Relaxed structures from a DFT study of these cases:
- rutile TiO2 with 1 N for O and 1 F for O in 8 formula units; lowest arrangement found, stress-free
- anatase TiO2 with 1 N for O and 1 F for O in 8 formula units; lowest arrangement found, stress-free
- α-PbO2-type TiO2 with 1 N for O and 1 F for O in 8 formula units; lowest arrangement found, stress-free

They can include metastable forms, forms that only their symmetry keeps from distorting, and reference structures, such as a clean host or a free molecule. Many lattices were held, and may come from another functional. Learned potentials proposed many of the starting structures, and made any amorphous part.

A crystal, started in the rutile structure (Ti8NO14F), loosely relaxed in PBEsol with the lattice free:
{"group": "Cm", "cell": {"a": 13.538, "b": 6.464, "c": 6.589, "beta": 119.11}, "sites": [["F", "2a", 0.2486, 0.5, 0.0491], ["N", "2a", 0.4992, 0, 0.8054], ["O", "2a", 0.2454, 0, 0.9421], ["O", "2a", 0.248, 0, 0.5521], ["O", "2a", 0.2519, 0.5, 0.4428], ["O", "2a", 0.497, 0, 0.1901], ["O", "2a", 0.499, 0.5, 0.3061], ["O", "2a", 0.4992, 0.5, 0.6967], ["O", "4b", 0.1241, 0.1947, 0.1267], ["O", "4b", 0.1249, 0.305, 0.6215], ["O", "4b", 0.3723, 0.1974, 0.3689], ["O", "4b", 0.3727, 0.307, 0.8755], ["Ti", "2a", 0.1121, 0.5, 0.1207], ["Ti", "2a", 0.1325, 0, 0.6284], ["Ti", "2a", 0.2493, 0.5, 0.7198], ["Ti", "2a", 0.2493, 0, 0.2368], ["Ti", "2a", 0.3775, 0, 0.8685], ["Ti", "2a", 0.3856, 0.5, 0.4019], ["Ti", "2a", 0.499, 0.5, 0.0158], ["Ti", "2a", 0.4996, 0, 0.5194]]}

A crystal, started in the rutile structure (Ti8NO14F), loosely relaxed in PBEsol with the lattice free:
{"group": "Imm2", "cell": {"a": 6.464, "b": 11.843, "c": 6.574}, "sites": [["F", "2b", 0, 0.5, 0.1997], ["N", "2a", 0, 0, 0.1961], ["O", "2a", 0, 0, 0.8067], ["O", "2b", 0, 0.5, 0.8104], ["O", "4d", 0, 0.2501, 0.1947], ["O", "4d", 0, 0.253, 0.8013], ["O", "8e", 0.1928, 0.3752, 0.497], ["O", "8e", 0.1971, 0.1255, 0.5038], ["Ti", "2a", 0, 0, 0.4896], ["Ti", "2b", 0, 0.5, 0.5293], ["Ti", "4d", 0, 0.1167, 0.0028], ["Ti", "4d", 0, 0.2506, 0.489], ["Ti", "4d", 0, 0.3628, 0.9892]]}

A crystal, started in the rutile structure (Ti8NO14F), loosely relaxed in PBEsol with the lattice free:
{"group": "Imm2", "cell": {"a": 6.467, "b": 11.83, "c": 6.594}, "sites": [["F", "2b", 0, 0.5, 0.7064], ["N", "2a", 0, 0, 0.3103], ["O", "2a", 0, 0, 0.6985], ["O", "2b", 0, 0.5, 0.3171], ["O", "4d", 0, 0.25, 0.309], ["O", "4d", 0, 0.2534, 0.7009], ["O", "8e", 0.1929, 0.3753, 0.0081], ["O", "8e", 0.1968, 0.1256, 0.0026], ["Ti", "2a", 0, 0, 0.0216], ["Ti", "2b", 0, 0.5, 0.0353], ["Ti", "4d", 0, 0.1169, 0.5027], ["Ti", "4d", 0, 0.2505, 0.988], ["Ti", "4d", 0, 0.3629, 0.4913]]}

A crystal, started in the rutile structure (Ti8NO14F), loosely relaxed in PBEsol with the lattice free:
{"group": "Imm2", "cell": {"a": 6.466, "b": 11.797, "c": 6.589}, "sites": [["F", "2a", 0, 0, 0.8023], ["N", "2a", 0, 0, 0.1929], ["O", "2b", 0, 0.5, 0.195], ["O", "2b", 0, 0.5, 0.8061], ["O", "4d", 0, 0.251, 0.197], ["O", "4d", 0, 0.2528, 0.8063], ["O", "8e", 0.1953, 0.3753, 0.4979], ["O", "8e", 0.1956, 0.1258, 0.505], ["Ti", "2a", 0, 0, 0.4717], ["Ti", "2b", 0, 0.5, 0.4883], ["Ti", "4d", 0, 0.1303, 0.0232], ["Ti", "4d", 0, 0.2495, 0.5182], ["Ti", "4d", 0, 0.377, 0.9967]]}

A crystal, started in the rutile structure (1 F, 1 N, 14 O and 8 Ti atoms), loosely relaxed in PBEsol with the lattice free:
24
Lattice="4.6443 4.6401 0.0024 4.5801 -4.576 0.0003 -4.614 -0.0334 -5.9201" pbc="T T T"
O -1.418 -1.438 -5.918
Ti -0.028 -0.062 -5.884
O 1.419 1.385 -5.916
O 0.888 -0.912 -4.46
O -0.928 0.906 -4.506
Ti 2.34 2.234 -4.491
O 3.708 0.929 -4.408
O 0.913 3.71 -4.444
Ti 2.371 -2.249 -4.329
O 1.401 -3.209 -2.974
O 3.212 -1.401 -2.967
Ti 4.717 0.036 -2.972
O 1.415 1.436 -2.966
O 3.208 3.235 -2.987
Ti 0.056 0.035 -2.882
Ti 2.429 2.352 -1.612
O 3.683 -3.693 -1.477
N 0.88 -0.899 -1.48
O 5.5 -0.876 -1.483
O 3.702 0.933 -1.487
Ti 2.217 -2.245 -1.442
F 5.949 -3.174 -0.001
O 7.746 -1.373 -0.004
Ti 4.538 4.499 -0.044

A crystal, started in the rutile structure (Ti8NO14F), relaxed in PBEsol with the lattice free:
{"group": "Cm", "cell": {"a": 13.53, "b": 6.465, "c": 6.569, "beta": 118.96}, "sites": [["F", "2a", 0.0183, 0, 0.3101], ["N", "2a", 0.2641, 0.5, 0.4548], ["O", "2a", 0.0113, 0.5, 0.8088], ["O", "2a", 0.0151, 0.5, 0.2062], ["O", "2a", 0.0158, 0, 0.6991], ["O", "2a", 0.2638, 0.5, 0.0654], ["O", "2a", 0.2648, 0, 0.5649], ["O", "2a", 0.2657, 0, 0.9563], ["O", "4b", 0.1386, 0.1929, 0.1304], ["O", "4b", 0.1388, 0.3025, 0.636], ["O", "4b", 0.3903, 0.1944, 0.3821], ["O", "4b", 0.3912, 0.3049, 0.8894], ["Ti", "2a", 0.015, 0.5, 0.5155], ["Ti", "2a", 0.0157, 0, 0.9807], ["Ti", "2a", 0.1447, 0.5, 0.1425], ["Ti", "2a", 0.1518, 0, 0.6607], ["Ti", "2a", 0.2651, 0, 0.277], ["Ti", "2a", 0.2659, 0.5, 0.7521], ["Ti", "2a", 0.3787, 0.5, 0.3806], ["Ti", "2a", 0.3994, 0, 0.901]]}

A crystal, started in the rutile structure (Ti8NO14F), relaxed in r2SCAN+rVV10 with the lattice free:
{"group": "Cm", "cell": {"a": 13.562, "b": 6.458, "c": 6.553, "beta": 118.82}, "sites": [["F", "2a", 0.0185, 0, 0.3104], ["N", "2a", 0.2645, 0.5, 0.4555], ["O", "2a", 0.0115, 0.5, 0.8088], ["O", "2a", 0.0152, 0.5, 0.2061], ["O", "2a", 0.0158, 0, 0.6995], ["O", "2a", 0.2637, 0.5, 0.065], ["O", "2a", 0.2651, 0, 0.5652], ["O", "2a", 0.2656, 0, 0.9564], ["O", "4b", 0.1386, 0.1929, 0.1308], ["O", "4b", 0.1388, 0.3023, 0.6357], ["O", "4b", 0.3905, 0.1944, 0.3815], ["O", "4b", 0.3915, 0.3048, 0.8903], ["Ti", "2a", 0.0145, 0.5, 0.5138], ["Ti", "2a", 0.0154, 0, 0.9816], ["Ti", "2a", 0.1447, 0.5, 0.1433], ["Ti", "2a", 0.1515, 0, 0.6607], ["Ti", "2a", 0.2649, 0, 0.2753], ["Ti", "2a", 0.2654, 0.5, 0.7529], ["Ti", "2a", 0.3787, 0.5, 0.3811], ["Ti", "2a", 0.3992, 0, 0.8993]]}

A crystal, started in the rutile structure (Ti8NO14F), relaxed in LDA with the lattice free:
{"group": "Cm", "cell": {"a": 13.428, "b": 6.411, "c": 6.499, "beta": 118.9}, "sites": [["F", "2a", 0.0187, 0, 0.3102], ["N", "2a", 0.2643, 0.5, 0.4557], ["O", "2a", 0.0117, 0.5, 0.8087], ["O", "2a", 0.0152, 0.5, 0.207], ["O", "2a", 0.0157, 0, 0.6991], ["O", "2a", 0.2636, 0.5, 0.0641], ["O", "2a", 0.2654, 0, 0.5657], ["O", "2a", 0.2659, 0, 0.9579], ["O", "4b", 0.1386, 0.1932, 0.1311], ["O", "4b", 0.1388, 0.3018, 0.6359], ["O", "4b", 0.3904, 0.1949, 0.3816], ["O", "4b", 0.3914, 0.3044, 0.8908], ["Ti", "2a", 0.0149, 0.5, 0.5129], ["Ti", "2a", 0.0154, 0, 0.9824], ["Ti", "2a", 0.1441, 0.5, 0.1423], ["Ti", "2a", 0.1513, 0, 0.6598], ["Ti", "2a", 0.2651, 0, 0.2739], ["Ti", "2a", 0.2656, 0.5, 0.7539], ["Ti", "2a", 0.379, 0.5, 0.3812], ["Ti", "2a", 0.3987, 0, 0.8979]]}

A crystal, started in the columbite structure (1 F, 1 N, 14 O and 8 Ti atoms), loosely relaxed in PBEsol with the lattice free:
24
Lattice="-0.0099 -0.0073 4.9129 4.531 5.49 -0.0175 -4.571 5.5232 0.001" pbc="T T T"
O -1.239 2.155 0.374
O -1.05 4.865 0.393
O -1.272 7.598 0.415
N 3.511 4.864 0.472
Ti -2.19 3.629 1.14
Ti -0.07 0.973 1.178
Ti -0.063 6.455 1.209
Ti 2.27 3.678 1.253
O 1.2 7.608 2.031
O 1.228 2.046 2.087
O 1.01 4.848 2.065
F -3.454 4.866 2.07
O -1.26 3.414 2.834
O -1.065 6.165 2.85
O 3.502 6.157 2.856
O -1.293 8.915 2.889
Ti 2.202 7.28 3.6
Ti 0.021 4.536 3.654
Ti -2.303 7.317 3.65
Ti -0.138 10.091 3.851
O 1.196 3.398 4.525
O -3.544 6.168 4.533
O 1.006 6.165 4.502
O 1.212 8.9 4.509

A crystal, started in the columbite structure (1 F, 1 N, 14 O and 8 Ti atoms), loosely relaxed in PBEsol with the lattice free:
24
Lattice="0.0096 -0.0002 4.916 4.536 5.4972 0.0087 -4.565 5.5214 -0.0092" pbc="T T T"
O -1.251 2.133 0.4
N 3.483 4.848 0.396
O -1.057 4.874 0.433
F -1.232 7.591 0.411
Ti -0.1 0.833 1.144
Ti -2.33 3.718 1.251
Ti 2.254 3.754 1.25
Ti 0.1 6.357 1.339
O 1.246 2.077 2.018
O -3.507 4.873 2.043
O 1.028 4.89 2.107
O 1.223 7.614 2.086
O -1.274 8.906 2.841
O -1.242 3.429 2.881
O -1.046 6.17 2.875
O 3.49 6.185 2.862
Ti -2.391 7.336 3.518
Ti 2.3 7.299 3.737
Ti -0.032 10.062 3.724
Ti -0.056 4.535 3.778
O 1.236 3.39 4.521
O -3.516 6.186 4.476
O 1.216 8.916 4.545
O 1.01 6.176 4.56

A crystal, started in the columbite structure (1 F, 1 N, 14 O and 8 Ti atoms), relaxed in PBEsol with the lattice free:
24
Lattice="-0.0056 0.0025 4.9045 4.5865 5.5459 -0.0024 -4.5139 5.4856 0.0079" pbc="T T T"
O -1.208 2.067 0.375
O -0.979 4.871 0.383
O 3.547 4.873 0.392
O -1.172 7.592 0.425
Ti -2.237 3.725 1.188
Ti 2.339 3.744 1.237
Ti 0.015 0.966 1.252
Ti 0.006 6.473 1.349
O 1.285 7.624 2.023
O 1.272 2.096 2.071
O -3.469 4.834 2.056
O 1.085 4.884 2.051
N -1.176 3.376 2.8
O 3.572 6.16 2.838
O -0.963 6.176 2.898
O -1.163 8.909 2.857
Ti 2.468 7.522 3.567
Ti -0.012 4.506 3.651
Ti -2.286 7.323 3.742
Ti 0.048 10.064 3.666
O 1.29 3.415 4.516
O -3.461 6.141 4.525
F 1.114 6.19 4.533
O 1.283 8.922 4.481

A crystal, started in the columbite structure (1 F, 1 N, 14 O and 8 Ti atoms), loosely relaxed in r2SCAN+rVV10 with the lattice free:
24
Lattice="-0.007 0.0024 4.9108 4.579 5.5438 -0.0037 -4.5149 5.4905 0.0092" pbc="T T T"
O -1.205 2.075 0.376
O -0.985 4.877 0.385
O 3.535 4.878 0.387
O -1.171 7.601 0.421
Ti -2.239 3.728 1.194
Ti 2.33 3.747 1.238
Ti 0.015 0.964 1.251
Ti -0.001 6.478 1.348
O 1.274 7.627 2.028
O 1.269 2.099 2.072
O -3.469 4.843 2.06
O 1.085 4.889 2.056
N -1.179 3.374 2.808
O 3.559 6.155 2.835
O -0.969 6.176 2.899
O -1.167 8.908 2.858
Ti 2.461 7.512 3.575
Ti -0.019 4.505 3.656
Ti -2.286 7.326 3.744
Ti 0.042 10.063 3.673
O 1.282 3.412 4.524
O -3.461 6.142 4.53
F 1.111 6.187 4.54
O 1.268 8.917 4.49

A crystal, started in the columbite structure (1 F, 1 N, 14 O and 8 Ti atoms), loosely relaxed in LDA with the lattice free:
24
Lattice="-0.0036 0.0007 4.8696 4.5406 5.4845 -0.0025 -4.4832 5.4368 0.0041" pbc="T T T"
O -1.202 2.049 0.37
O -0.973 4.83 0.38
O 3.513 4.823 0.393
O -1.172 7.521 0.418
Ti 0.009 0.947 1.239
Ti -2.224 3.68 1.18
Ti 2.311 3.694 1.232
Ti -0.005 6.401 1.331
O -3.445 4.793 2.039
O 1.072 4.839 2.036
O 1.267 7.55 2
O 1.261 2.077 2.052
N -1.165 3.342 2.776
O 3.529 6.087 2.819
O -1.165 8.815 2.837
O -0.962 6.115 2.878
Ti 2.432 7.439 3.541
Ti -0.012 4.466 3.626
Ti 0.041 9.97 3.641
Ti -2.268 7.26 3.705
O 1.262 8.824 4.445
O 1.276 3.38 4.486
O -3.44 6.079 4.487
F 1.099 6.126 4.495
